Relaxed surfaces of Sc4SiS2 (Cmcm)

Miller indices refer to the conventional cell with roughly a = 3.7 Å, b = 11.9 Å, c = 12.2 Å. A slab's termination, or an adsorbate's site, needn't be the most stable one. Unless it was free, the lattice is the bulk crystal's, which may come from another functional.

A (130) slab (12 S, 24 Sc and 6 Si atoms), relaxed in r2SCAN with the first 22 atoms held:
42
Lattice="8.1725 0 0 0 12.1548 0 0 0 22.1867" pbc="T T F"
Si 2.082 9.116 6.178
Sc 4.704 9.116 6.503
S 5.527 6.775 6.694
S 5.527 11.458 6.694
Sc 8.039 7.593 6.776
Sc 8.039 10.639 6.776
S 0.631 0.808 7.227
S 0.631 5.27 7.227
Sc 3.092 0.028 7.252
Sc 3.092 6.05 7.252
Sc 6.345 1.436 7.724
Sc 6.345 4.642 7.724
Si 4.081 3.039 7.793
Sc 1.377 3.039 8.079
Sc 2.304 9.116 8.917
Si 7.801 9.116 8.963
Sc 5.492 7.581 9.35
Sc 5.492 10.652 9.35
S 3.027 6.816 9.591
S 3.027 11.416 9.591
Sc 0.574 0 9.843
Sc 0.574 6.077 9.843
S 6.329 0.72 10.098
S 6.329 5.358 10.098
Sc 3.891 1.497 10.307
Sc 3.891 4.58 10.307
Si 1.574 3.039 10.681
Sc 7.04 3.039 10.773
Sc 7.965 9.116 11.612
Si 5.261 9.116 11.899
Sc 2.999 7.516 11.962
Sc 2.999 10.717 11.962
Sc 6.253 6.109 12.437
Sc 6.253 12.123 12.437
S 0.541 6.884 12.461
S 0.541 11.348 12.461
Sc 1.312 1.521 12.883
Sc 1.312 4.556 12.883
S 3.819 0.701 12.976
S 3.819 5.376 12.976
Sc 4.647 3.039 13.163
Si 7.271 3.039 13.503

A (130) slab with O added as an adsorbate (1 O, 12 S, 24 Sc and 6 Si atoms), relaxed in r2SCAN with the first 22 atoms held:
43
Lattice="8.1725 0 0 0 12.1548 0 0 0 22.1867" pbc="T T F"
Si 2.082 9.116 6.178
Sc 4.704 9.116 6.503
S 5.527 6.775 6.694
S 5.527 11.458 6.694
Sc 8.039 7.593 6.776
Sc 8.039 10.639 6.776
S 0.631 0.808 7.227
S 0.631 5.27 7.227
Sc 3.092 0.028 7.252
Sc 3.092 6.05 7.252
Sc 6.345 1.436 7.724
Sc 6.345 4.642 7.724
Si 4.081 3.039 7.793
Sc 1.377 3.039 8.079
Sc 2.304 9.116 8.917
Si 7.801 9.116 8.963
Sc 5.492 7.581 9.35
Sc 5.492 10.652 9.35
S 3.027 6.816 9.591
S 3.027 11.416 9.591
Sc 0.574 0 9.843
Sc 0.574 6.077 9.843
S 6.329 0.723 10.12
S 6.33 5.361 10.112
Sc 3.881 1.501 10.297
Sc 3.885 4.581 10.293
Si 1.58 3.052 10.708
Sc 7.045 3.047 10.774
Sc 7.991 9.117 11.619
Sc 2.96 7.535 11.936
Si 5.274 8.995 11.873
Sc 3.024 10.647 11.931
Sc 6.226 6.294 12.39
S 0.537 6.852 12.498
S 0.581 11.361 12.466
Sc 6.416 0.266 12.555
S 3.917 0.592 12.892
S 3.892 5.46 12.901
Sc 1.429 1.561 13.023
Sc 1.368 4.464 13.053
Sc 4.367 3.036 13.291
Si 7.135 2.811 13.444
O 2.425 3.036 13.947

A (130) slab with O added as an adsorbate (1 O, 12 S, 24 Sc and 6 Si atoms), relaxed in r2SCAN with the first 22 atoms held:
43
Lattice="8.1725 0 0 0 12.1548 0 0 0 22.1867" pbc="T T F"
Si 2.082 9.116 6.178
Sc 4.704 9.116 6.503
S 5.527 6.775 6.694
S 5.527 11.458 6.694
Sc 8.039 7.593 6.776
Sc 8.039 10.639 6.776
S 0.631 0.808 7.227
S 0.631 5.27 7.227
Sc 3.092 0.028 7.252
Sc 3.092 6.05 7.252
Sc 6.345 1.436 7.724
Sc 6.345 4.642 7.724
Si 4.081 3.039 7.793
Sc 1.377 3.039 8.079
Sc 2.304 9.116 8.917
Si 7.801 9.116 8.963
Sc 5.492 7.581 9.35
Sc 5.492 10.652 9.35
S 3.027 6.816 9.591
S 3.027 11.416 9.591
Sc 0.574 0 9.843
Sc 0.574 6.077 9.843
S 6.337 0.718 10.105
S 6.333 5.361 10.117
Sc 3.905 1.517 10.307
Sc 3.9 4.571 10.309
Si 1.582 3.07 10.677
Sc 7.053 3.037 10.773
O 2.013 9.111 11.33
Sc 8.135 9.113 11.573
Sc 3.028 7.514 11.928
Si 5.344 9.058 11.898
Sc 3.073 10.689 11.927
Sc 6.174 6.308 12.399
Sc 6.326 0.11 12.49
S 0.5 6.8 12.516
S 0.541 11.388 12.505
Sc 1.41 1.519 12.864
Sc 1.329 4.493 12.929
S 3.881 0.704 12.996
S 3.84 5.367 13.013
Sc 4.69 3.044 13.204
Si 7.31 2.836 13.499
